Relaxed structures from a DFT study of the Σ97 (978)[11-2] symmetric tilt grain boundary in bcc Ta

They can include metastable forms and reference structures, such as a clean host or a free molecule. Learned potentials proposed many of the starting structures, and made any amorphous part.

The cleaved cell (Ta214, net moment 4.2 μB), relaxed in r2SCAN:
214
Lattice="10.7935 9.396 0 -5.3967 9.396 0 0 0 38.7005" pbc="T T F"
Ta 4.748 11.125 6.973
Ta -1.923 3.987 7.188
Ta 0.75 13.523 7.203
Ta 2.173 6.4 7.409
Ta 4.809 15.787 7.436
Ta 6.154 8.743 7.538
Ta -0.574 1.663 7.746
Ta -1.965 8.784 7.664
Ta 2.067 11.066 7.697
Ta 3.419 3.938 7.894
Ta 6.146 13.399 7.903
Ta -0.625 6.318 8.101
Ta 2.11 15.743 8.135
Ta 3.482 8.767 8.31
Ta -4.662 8.646 8.366
Ta 7.455 11.077 8.526
Ta -0.554 11.09 8.57
Ta 0.686 4.006 8.73
Ta 3.442 13.337 8.703
Ta -3.307 6.241 8.943
Ta 4.788 6.252 8.876
Ta 0.709 8.553 9.109
Ta 8.842 8.591 9.14
Ta -3.328 10.894 9.331
Ta 4.783 10.902 9.576
Ta -1.956 3.798 9.816
Ta 0.749 13.25 9.812
Ta 2.106 6.176 9.976
Ta 4.782 15.554 10.062
Ta -1.975 8.497 10.249
Ta 6.152 8.484 10.211
Ta -0.613 1.411 10.442
Ta 2.074 10.807 10.452
Ta 3.426 3.747 10.628
Ta 6.131 13.129 10.7
Ta -0.626 6.072 10.867
Ta 2.088 15.485 10.913
Ta -4.674 8.404 11.138
Ta 3.432 8.404 11.113
Ta -0.624 10.742 11.383
Ta 7.5 10.704 11.392
Ta 0.745 3.627 11.58
Ta 3.425 13.067 11.624
Ta -3.329 5.961 11.822
Ta 4.808 5.998 11.81
Ta 0.735 8.339 12.024
Ta 8.84 8.287 12.103
Ta -3.329 10.612 12.316
Ta 4.781 10.592 12.325
Ta -1.946 3.473 12.625
Ta 0.754 12.955 12.597
Ta 2.103 5.893 12.716
Ta 4.773 15.283 12.871
Ta -2.004 8.221 13.016
Ta 6.149 8.193 13.052
Ta -0.605 1.075 13.297
Ta 2.086 10.552 13.288
Ta 3.448 3.483 13.411
Ta 6.113 12.814 13.468
Ta -0.6 5.791 13.603
Ta 2.104 15.194 13.798
Ta 3.438 8.127 13.952
Ta 6.096 17.535 14.039
Ta -0.632 10.456 14.213
Ta 7.503 10.392 14.254
Ta 0.73 3.323 14.392
Ta 3.425 12.785 14.501
Ta 7.471 15.051 14.548
Ta 4.82 5.726 14.685
Ta 0.73 8.033 14.788
Ta 8.807 7.954 15.038
Ta -3.294 10.322 15.249
Ta 4.775 10.268 15.21
Ta 0.776 12.707 15.482
Ta 2.116 5.627 15.588
Ta 4.766 15.015 15.742
Ta -2.03 7.915 15.826
Ta 6.094 7.895 15.927
Ta 8.84 12.451 15.954
Ta 3.487 3.265 16.087
Ta 2.061 10.275 16.079
Ta 10.262 10.025 16.166
Ta 5.995 12.487 16.168
Ta -0.559 5.53 16.264
Ta 2.154 14.981 16.845
Ta 3.449 7.895 16.941
Ta 7.45 9.963 17.087
Ta -0.733 10.171 17.128
Ta 0.822 2.999 17.155
Ta 7.422 14.802 17.194
Ta 6.1 17.161 17.164
Ta 3.378 12.493 17.286
Ta 4.775 5.427 17.449
Ta 0.701 7.761 17.399
Ta 4.859 10.271 18.299
Ta 3.304 2.897 18.597
Ta -1.15 4.432 18.629
Ta 1.901 5.39 18.61
Ta -1.962 7.559 18.618
Ta 7.11 12.337 18.603
Ta 0.721 12.458 18.572
Ta 4.814 14.534 18.62
Ta 6.066 7.662 18.658
Ta 1.993 9.969 18.732
Ta 9.606 10.902 18.65
Ta 8.941 7.796 18.801
Ta -3.662 9.901 18.882
Ta 0.571 7.603 19.946
Ta 4.624 5.311 20.035
Ta 3.357 12.279 20.005
Ta 2.081 14.789 20.049
Ta 7.346 14.805 20.021
Ta 0.713 2.994 20.136
Ta 3.371 7.795 20.134
Ta 7.324 9.948 20.123
Ta -0.785 10.076 20.079
Ta 5.99 17.14 20.265
Ta 5.936 12.464 21.044
Ta -0.711 5.475 21.051
Ta 3.317 3.059 21.154
Ta 10.114 9.997 21.174
Ta 1.912 10.149 21.321
Ta 8.718 12.422 21.333
Ta 6.051 7.744 21.351
Ta -2.16 7.867 21.447
Ta 4.633 14.911 21.498
Ta 2.023 5.507 21.685
Ta 0.653 12.595 21.728
Ta 4.678 10.152 21.98
Ta -3.448 10.222 22.096
Ta 8.703 7.869 22.191
Ta 0.583 7.91 22.543
Ta 4.7 5.585 22.654
Ta 7.338 14.955 22.711
Ta 3.34 12.623 22.753
Ta 0.592 3.235 22.899
Ta 7.363 10.291 22.954
Ta -0.759 10.327 23.055
Ta 5.97 17.407 23.238
Ta 3.348 8.016 23.26
Ta 2.027 15.053 23.381
Ta -0.741 5.671 23.696
Ta 6.009 12.698 23.77
Ta 3.33 3.34 23.85
Ta 1.979 10.416 24.012
Ta 10.044 10.389 23.983
Ta 6.044 8.075 24.173
Ta -2.134 8.094 24.297
Ta 4.658 15.15 24.407
Ta 1.999 5.776 24.539
Ta 0.648 12.837 24.668
Ta 8.693 12.813 24.682
Ta 4.675 10.471 24.912
Ta -3.455 10.503 24.973
Ta 8.724 8.174 25.132
Ta 0.61 8.216 25.259
Ta 4.694 5.871 25.426
Ta 7.33 15.245 25.525
Ta 3.306 12.924 25.603
Ta 0.602 3.536 25.711
Ta 7.37 10.584 25.842
Ta -0.752 10.617 25.92
Ta 3.337 8.277 26.119
Ta 5.992 17.67 26.114
Ta 1.991 15.347 26.319
Ta -0.75 5.957 26.425
Ta 3.327 3.645 26.647
Ta 6 12.986 26.563
Ta -0.735 1.288 26.823
Ta 1.972 10.713 26.829
Ta -2.119 8.344 27.115
Ta 6.027 8.38 27.059
Ta 1.972 6.055 27.317
Ta 4.714 15.441 27.289
Ta -2.108 3.757 27.536
Ta 0.621 13.136 27.519
Ta -3.419 10.809 27.798
Ta 4.666 10.801 27.756
Ta 0.613 8.506 28.028
Ta 8.701 8.457 27.98
Ta 4.675 6.149 28.236
Ta 3.292 13.213 28.431
Ta 0.626 3.788 28.484
Ta -0.711 10.926 28.67
Ta 7.392 10.856 28.665
Ta -3.443 6.215 28.874
Ta 3.337 8.578 28.881
Ta -4.848 8.669 28.958
Ta 1.955 15.639 29.078
Ta -0.601 6.215 29.253
Ta 5.961 13.187 29.425
Ta 3.321 3.876 29.596
Ta -0.758 1.627 29.683
Ta 1.955 10.98 29.789
Ta -2.057 8.697 29.917
Ta 6.042 8.664 30.001
Ta 2.062 6.426 30.127
Ta 4.607 15.71 30.12
Ta -2.1 3.998 30.312
Ta 0.676 13.505 30.359
Ta -3.499 10.984 30.57
Ta 4.658 11.07 30.552
Ta 0.61 8.672 30.786
Ta 8.82 8.756 30.767
Ta 4.676 6.4 30.992
Ta 0.728 4.137 31.061
Ta -0.728 11.167 31.237
Ta 3.334 13.442 31.16
Ta 7.296 11.068 31.297
Ta -4.235 7.823 31.46
Ta 3.346 8.839 31.486
Ta -1.892 6.466 31.616
Ta 7.393 6.512 31.675
Ta 6.543 14.499 31.727

The cleaved cell (Ta214, net moment 2.4 μB), relaxed in r2SCAN:
214
Lattice="10.7935 9.396 0 -5.3967 9.396 0 0 0 38.7005" pbc="T T F"
Ta 6.645 14.67 6.579
Ta -1.769 6.543 6.723
Ta 7.566 6.614 6.654
Ta 3.469 9.021 6.818
Ta -4.114 7.97 6.867
Ta -0.581 11.241 7.074
Ta 0.824 4.238 7.25
Ta 3.477 13.43 7.182
Ta 4.828 6.476 7.312
Ta 0.766 8.747 7.526
Ta 8.865 8.928 7.6
Ta -3.347 11.091 7.746
Ta 4.947 11.136 7.74
Ta -2.006 4.031 7.92
Ta 0.822 13.581 7.949
Ta 2.219 6.506 8.194
Ta 4.734 15.831 8.192
Ta 6.132 8.64 8.358
Ta -1.92 8.79 8.404
Ta 2.125 11.06 8.496
Ta -0.525 1.729 8.644
Ta 3.463 3.958 8.722
Ta 6.075 13.343 8.87
Ta -0.457 6.286 9.053
Ta 2.111 15.71 9.233
Ta -3.291 6.3 9.437
Ta 3.483 8.675 9.415
Ta -4.711 8.752 9.373
Ta 7.568 10.934 9.418
Ta -0.557 11.003 9.642
Ta 0.767 3.879 9.832
Ta 3.437 13.272 9.869
Ta 4.812 6.21 10.079
Ta 0.77 8.582 10.279
Ta 8.832 8.555 10.325
Ta -3.271 10.895 10.536
Ta 4.836 10.883 10.509
Ta -1.979 3.828 10.705
Ta 0.768 13.21 10.781
Ta 2.112 6.133 10.998
Ta 4.857 15.535 11.019
Ta -1.965 8.427 11.205
Ta 6.166 8.473 11.25
Ta -0.614 1.386 11.48
Ta 2.127 10.795 11.458
Ta 3.476 3.734 11.672
Ta 6.169 13.069 11.686
Ta -0.611 6.03 11.869
Ta 2.115 15.448 11.981
Ta -4.66 8.377 12.198
Ta 3.474 8.364 12.176
Ta -0.61 10.702 12.392
Ta 7.51 10.682 12.408
Ta 0.735 3.611 12.612
Ta -3.312 5.924 12.744
Ta 3.462 13.016 12.663
Ta 4.819 5.958 12.913
Ta 0.752 8.306 13.06
Ta 8.856 8.276 13.16
Ta 4.805 10.564 13.342
Ta -3.319 10.583 13.363
Ta -1.959 3.477 13.597
Ta 0.789 12.932 13.623
Ta 2.127 5.863 13.781
Ta 4.806 15.259 13.879
Ta -1.988 8.18 14.009
Ta 6.159 8.161 14.112
Ta -0.598 1.067 14.332
Ta 2.105 10.518 14.311
Ta 3.468 3.442 14.456
Ta 6.137 12.786 14.463
Ta -0.593 5.749 14.606
Ta 2.137 15.157 14.881
Ta 3.46 8.098 15.026
Ta 6.122 17.498 15.092
Ta -0.616 10.419 15.255
Ta 7.509 10.379 15.287
Ta 0.733 3.305 15.431
Ta 3.446 12.749 15.525
Ta 7.489 15.01 15.528
Ta 4.835 5.694 15.75
Ta 0.742 8.004 15.814
Ta 8.822 7.953 16.089
Ta 4.795 10.246 16.246
Ta -3.282 10.31 16.27
Ta 0.793 12.672 16.512
Ta 2.126 5.601 16.628
Ta -2.017 7.894 16.817
Ta 4.769 15.009 16.757
Ta 6.132 7.867 16.991
Ta 8.836 12.456 16.97
Ta 3.503 3.227 17.102
Ta 2.079 10.243 17.092
Ta 10.252 10.025 17.17
Ta 6 12.49 17.18
Ta -0.566 5.524 17.266
Ta 2.156 14.926 17.893
Ta 3.456 7.875 17.991
Ta 7.44 9.999 18.108
Ta 0.808 2.999 18.184
Ta -0.729 10.155 18.158
Ta 7.412 14.806 18.199
Ta 6.118 17.184 18.177
Ta 3.406 12.456 18.315
Ta 0.689 7.729 18.428
Ta 4.773 5.413 18.493
Ta 4.852 10.25 19.384
Ta 8.934 7.791 19.53
Ta 3.285 2.899 19.612
Ta -1.974 7.568 19.629
Ta 7.107 12.349 19.627
Ta 0.707 12.459 19.619
Ta 4.804 14.546 19.626
Ta -1.158 4.447 19.651
Ta 1.886 5.39 19.653
Ta 6.055 7.646 19.722
Ta 1.976 9.964 19.737
Ta 9.605 10.907 19.668
Ta -3.665 9.913 19.944
Ta 0.557 7.629 20.986
Ta 3.306 12.32 21.029
Ta 7.333 14.823 21.031
Ta 4.597 5.31 21.082
Ta 7.321 9.937 21.131
Ta -0.81 10.09 21.11
Ta 2.049 14.822 21.113
Ta 0.701 3.008 21.171
Ta 3.348 7.795 21.166
Ta 5.947 17.151 21.265
Ta 5.906 12.455 22.037
Ta -0.727 5.49 22.065
Ta 3.286 3.078 22.17
Ta 10.104 10.018 22.184
Ta 1.883 10.174 22.32
Ta 6.003 7.777 22.399
Ta 8.7 12.438 22.362
Ta -2.19 7.885 22.45
Ta 4.617 14.909 22.499
Ta 1.99 5.52 22.727
Ta 0.62 12.618 22.766
Ta 4.644 10.167 23.004
Ta -3.475 10.233 23.126
Ta 8.671 7.866 23.22
Ta 0.559 7.937 23.587
Ta 4.668 5.608 23.709
Ta 7.306 14.977 23.7
Ta 3.307 12.652 23.775
Ta 0.569 3.255 23.947
Ta 7.343 10.3 23.96
Ta -0.791 10.354 24.104
Ta 3.31 8.034 24.319
Ta 5.926 17.432 24.27
Ta 1.977 15.073 24.442
Ta -0.775 5.7 24.711
Ta 5.975 12.712 24.755
Ta 3.285 3.367 24.895
Ta 1.948 10.439 25.026
Ta 10.021 10.393 25.001
Ta 6.011 8.09 25.189
Ta -2.165 8.13 25.3
Ta 4.612 15.156 25.395
Ta 1.949 5.788 25.599
Ta 0.597 12.845 25.691
Ta 8.691 12.798 25.661
Ta 4.642 10.483 25.918
Ta -3.491 10.522 26.017
Ta 8.686 8.173 26.162
Ta 0.583 8.237 26.312
Ta 4.657 5.895 26.496
Ta 7.309 15.263 26.458
Ta 3.262 12.949 26.641
Ta 0.581 3.527 26.767
Ta 7.346 10.588 26.824
Ta -0.786 10.641 26.935
Ta 3.293 8.296 27.166
Ta 5.955 17.68 27.162
Ta -0.776 5.969 27.448
Ta 1.948 15.364 27.351
Ta 5.977 13.016 27.529
Ta 3.262 3.648 27.684
Ta 1.922 10.704 27.84
Ta 10.033 10.686 27.862
Ta -2.138 8.401 28.069
Ta 6 8.352 28.068
Ta 4.64 15.406 28.238
Ta 1.947 6.071 28.326
Ta -2.105 3.701 28.506
Ta 0.588 13.139 28.483
Ta 4.627 10.789 28.708
Ta -3.503 10.776 28.99
Ta 8.72 8.42 29.097
Ta 0.569 8.47 29.208
Ta -3.47 6.176 29.372
Ta 4.64 6.153 29.406
Ta 0.532 3.873 29.609
Ta 7.305 10.898 29.562
Ta 3.26 13.236 29.592
Ta -0.736 10.996 29.736
Ta -4.843 8.518 29.956
Ta 3.364 8.646 29.974
Ta 1.967 15.638 30.136
Ta -0.762 6.236 30.196
Ta 3.263 3.876 30.409
Ta 6.022 13.242 30.373
Ta 1.865 10.928 30.576
Ta 9.894 10.897 30.603
Ta -2.151 8.693 30.653
Ta 6.098 8.736 30.804
Ta 1.989 6.353 30.892
Ta 4.654 15.6 30.873
Ta 0.601 13.433 31.095
Ta -2.053 3.906 31.203
Ta 4.614 11.016 31.383
Ta 7.21 11.278 32.122
